Relaxed crystal structures

ScHBr2 (P63/mmc), relaxed in HSE06+D3:
{"group": "P6_3/mmc", "cell": {"a": 3.545, "c": 13.527}, "sites": [["Sc", "2b", 0, 0, 0.25], ["H", "2c", "1/3", "2/3", 0.25], ["Br", "4f", "1/3", "2/3", 0.6152]]}

PdTeBr2 (P-1), relaxed in HSE06+D3:
{"group": "P-1", "cell": {"a": 4.16, "b": 6.779, "c": 8.014, "alpha": 70.17, "beta": 82.32, "gamma": 82.94}, "sites": [["Pd", "2i", 0.2326, 0.2574, 0.4943], ["Te", "2i", 0.3352, 0.995, 0.3244], ["Br", "2i", 0.1596, 0.4764, 0.6992], ["Br", "2i", 0.3082, 0.7907, 0.9414]]}

HoHBr2 (P63/mmc), relaxed in HSE06+D3:
{"group": "P6_3/mmc", "cell": {"a": 3.753, "c": 13.614}, "sites": [["Ho", "2b", 0, 0, 0.25], ["H", "2c", "1/3", "2/3", 0.25], ["Br", "4f", "1/3", "2/3", 0.6116]]}

ScBr2Cl (C2/m), relaxed in HSE06+D3:
{"group": "C2/m", "cell": {"a": 6.582, "b": 11.123, "c": 6.513, "beta": 108.72}, "sites": [["Sc", "4g", 0, 0.164, 0], ["Br", "8j", 0.2493, 0.1719, 0.7554], ["Cl", "4i", 0.2117, 0, 0.2294]]}

RhPBr2 (P3m1), relaxed in HSE06+D3:
{"group": "P3m1", "cell": {"a": 3.521, "c": 7.876}, "sites": [["Rh", "1a", 0, 0, 0], ["P", "1b", "1/3", "2/3", 0.1297], ["Br", "1b", "1/3", "2/3", 0.4044], ["Br", "1c", "2/3", "1/3", 0.7886]]}

RhPBr2 (C2/m), relaxed in HSE06+D3:
{"group": "C2/m", "cell": {"a": 5.687, "b": 11.361, "c": 5.73, "beta": 104.07}, "sites": [["Rh", "2b", 0, 0.5, 0], ["Rh", "2c", 0, 0, 0.5], ["P", "4i", 0.1426, 0, 0.1428], ["Br", "8j", 0.302, 0.1473, 0.7029]]}
